Relaxed structures: P-6m2 WN(10-12) on Pnma CaZrO3(010)

2 cells of WN(10-12) on 1 of CaZrO3(010), with [1-210] along [001]; the film is strained by +0.9% and −2.1% in the plane and +0.5% along its normal. The learned potential PET-MAD placed the film on the substrate, for up to three pairs of terminations. DFT then relaxed up to 6 Å on each side of the interface, with the rest of the substrate held and the rest of the film rigid, and the same atoms of each slab alone.

The interface (10 Ca, 20 N, 30 O, 20 W and 10 Zr atoms), relaxed in r2SCAN+rVV10:
90
Lattice="5.572 0 0 0 5.7655 0 0 0 44.8" pbc="T T F"
O 3.321 2.58 6.511
O 5.037 5.459 6.511
Ca 2.929 0.346 6.689
Ca 5.432 3.229 6.69
O 1.045 1.763 8.03
O 1.741 4.645 8.028
Zr 0.021 0.01 8.446
Zr 2.767 2.892 8.446
O 3.823 1.065 8.869
O 4.538 3.946 8.866
O 0.596 0.247 10.488
Ca 5.514 2.579 10.494
O 2.19 3.131 10.488
Ca 2.843 5.461 10.494
O 3.882 1.151 12.018
O 4.475 4.034 12.018
Zr 0 0 12.472
Zr 2.786 2.883 12.472
O 1.096 1.732 12.927
O 1.69 4.615 12.927
Ca 2.711 0.302 14.472
O 3.383 2.644 14.472
Ca 0.075 3.185 14.472
O 4.975 5.527 14.472
O 1.096 1.732 16.017
O 1.69 4.615 16.017
Zr 0 0 16.472
Zr 2.786 2.883 16.472
O 3.882 1.151 16.926
O 4.475 4.034 16.926
O 0.597 0.239 18.471
Ca 5.497 2.581 18.471
O 2.189 3.122 18.471
Ca 2.861 5.464 18.471
O 3.901 1.146 20.021
O 4.518 3.997 20.061
Zr 2.782 2.877 20.456
Zr 0.035 5.745 20.473
O 1.769 4.658 20.846
O 1.104 1.735 20.956
Ca 2.794 0.298 22.465
O 3.305 2.615 22.477
Ca 0.028 3.1 22.499
O 5.047 5.563 22.462
O 1.681 4.497 23.783
Zr 2.854 3.011 24.443
O 1.27 1.575 24.484
Zr 0.041 5.548 24.498
O 3.975 1.099 24.64
O 4.672 3.785 24.599
W 4.083 1.324 26.584
W 1.296 1.411 26.601
N 2.597 3.019 27.263
N 5.37 2.919 27.351
W 2.556 5.047 27.726
W 5.353 5.015 27.779
N 1.192 0.684 28.578
N 3.961 0.702 28.611
W 1.211 2.88 28.937
W 3.981 2.891 28.936
N 2.583 4.3 29.818
N 5.378 4.294 29.823
W 2.587 0.678 30.239
W 5.387 0.685 30.251
N 1.203 2.159 31.036
N 3.994 2.159 31.047
W 1.211 4.348 31.477
W 3.987 4.351 31.461
N 2.601 0.017 32.309
N 5.387 0.017 32.309
W 2.599 2.184 32.732
W 5.385 2.184 32.732
N 1.209 3.645 33.541
N 3.995 3.645 33.541
W 1.208 0.077 33.974
W 3.994 0.077 33.974
N 2.602 1.518 34.845
N 5.388 1.518 34.845
W 2.603 3.636 35.174
W 5.389 3.636 35.174
N 1.21 5.085 35.944
N 3.996 5.085 35.944
W 1.209 1.557 36.541
W 3.995 1.557 36.541
N 2.603 2.968 37.158
N 5.389 2.968 37.158
W 2.602 5.069 37.575
W 5.388 5.069 37.575
N 1.209 0.479 38.308
N 3.995 0.479 38.308

The strained slab of P-6m2 WN(10-12) alone (20 N and 20 W atoms), relaxed in r2SCAN+rVV10:
40
Lattice="5.572 0 0 0 5.7655 0 0 0 25.6" pbc="T T F"
W 1.234 1.287 6.995
W 4.02 1.287 6.995
N 2.626 2.865 7.634
N 5.412 2.865 7.634
W 2.626 4.897 8.033
W 5.412 4.897 8.033
N 1.233 0.526 8.858
N 4.019 0.526 8.858
W 1.233 2.777 9.265
W 4.019 2.777 9.265
N 2.626 4.204 10.134
N 5.412 4.204 10.134
W 2.626 0.58 10.528
W 5.412 0.58 10.528
N 1.233 2.047 11.32
N 4.019 2.047 11.32
W 1.234 4.238 11.793
W 4.02 4.238 11.793
N 2.627 5.688 12.609
N 5.412 5.688 12.609
W 2.625 2.089 13.033
W 5.411 2.089 13.033
N 1.235 3.55 13.841
N 4.021 3.55 13.841
W 1.234 5.748 14.275
W 4.02 5.748 14.275
N 2.628 1.423 15.146
N 5.414 1.423 15.146
W 2.628 3.541 15.475
W 5.415 3.541 15.475
N 1.236 4.99 16.245
N 4.022 4.99 16.245
W 1.235 1.463 16.842
W 4.021 1.463 16.842
N 2.629 2.873 17.459
N 5.415 2.873 17.459
W 2.628 4.974 17.875
W 5.414 4.974 17.875
N 1.235 0.384 18.609
N 4.021 0.384 18.609

The interface (10 Ca, 20 N, 30 O, 20 W and 10 Zr atoms), relaxed in r2SCAN+rVV10:
90
Lattice="5.572 0 0 0 5.7655 0 0 0 46.08" pbc="T T F"
O 3.847 1.101 7.01
O 4.512 3.982 7.008
Zr 5.446 0.007 7.433
Zr 2.91 2.891 7.433
O 1.19 1.575 7.789
O 1.596 4.459 7.789
Ca 2.647 0.253 9.229
Ca 0.138 3.135 9.23
O 3.409 2.646 9.345
O 4.949 5.529 9.345
O 1.104 1.714 10.869
O 1.682 4.597 10.869
Zr 2.782 2.864 11.353
Zr 0.004 5.747 11.354
O 3.882 1.151 11.797
O 4.475 4.034 11.797
O 0.597 0.239 13.342
Ca 5.497 2.581 13.342
O 2.189 3.122 13.342
Ca 2.861 5.464 13.342
O 3.882 1.151 14.888
O 4.475 4.034 14.888
Zr 0 0 15.342
Zr 2.786 2.883 15.342
O 1.096 1.732 15.796
O 1.69 4.615 15.796
Ca 2.711 0.302 17.342
O 3.383 2.644 17.342
Ca 0.075 3.185 17.342
O 4.975 5.527 17.342
O 1.096 1.732 18.887
O 1.69 4.615 18.887
Zr 0 0 19.341
Zr 2.786 2.883 19.341
O 3.882 1.151 19.795
O 4.475 4.034 19.795
O 0.664 0.295 21.3
Ca 5.479 2.591 21.336
O 2.197 3.081 21.379
Ca 2.912 5.455 21.383
O 4.479 4.1 22.8
O 3.987 1.226 22.917
Zr 0.102 5.706 23.219
Zr 2.8 2.891 23.403
O 1.865 4.733 23.632
O 1.201 1.679 23.948
Ca 2.804 0.3 25.207
O 5.045 5.703 25.199
O 3.302 2.669 25.525
Ca 0.085 1.957 26.147
W 5.413 4.75 26.762
W 3.08 3.565 27.362
N 1.422 1.972 28.257
N 4.146 1.995 28.269
W 1.398 5.686 28.598
W 4.135 5.697 28.617
N 2.788 4.277 29.405
N 0.003 4.244 29.482
W 0.008 2.139 29.764
W 2.77 2.097 29.802
N 1.387 0.725 30.666
N 4.189 0.717 30.706
W 1.387 4.327 31.072
W 4.192 4.324 31.084
N 0.004 2.885 31.891
N 2.786 2.904 31.858
W 0.014 0.704 32.301
W 2.782 0.682 32.333
N 1.397 5.028 33.147
N 4.183 5.028 33.147
W 1.395 2.862 33.571
W 4.181 2.862 33.571
N 0.005 1.401 34.38
N 2.791 1.401 34.38
W 0.004 4.969 34.813
W 2.79 4.969 34.813
N 1.398 3.528 35.684
N 4.184 3.528 35.684
W 1.399 1.41 36.013
W 4.185 1.41 36.013
N 0.006 5.726 36.783
N 2.792 5.726 36.783
W 0.005 3.489 37.38
W 2.791 3.489 37.38
N 1.399 2.078 37.997
N 4.185 2.078 37.997
W 1.398 5.742 38.413
W 4.184 5.742 38.413
N 0.005 4.567 39.147
N 2.792 4.567 39.147
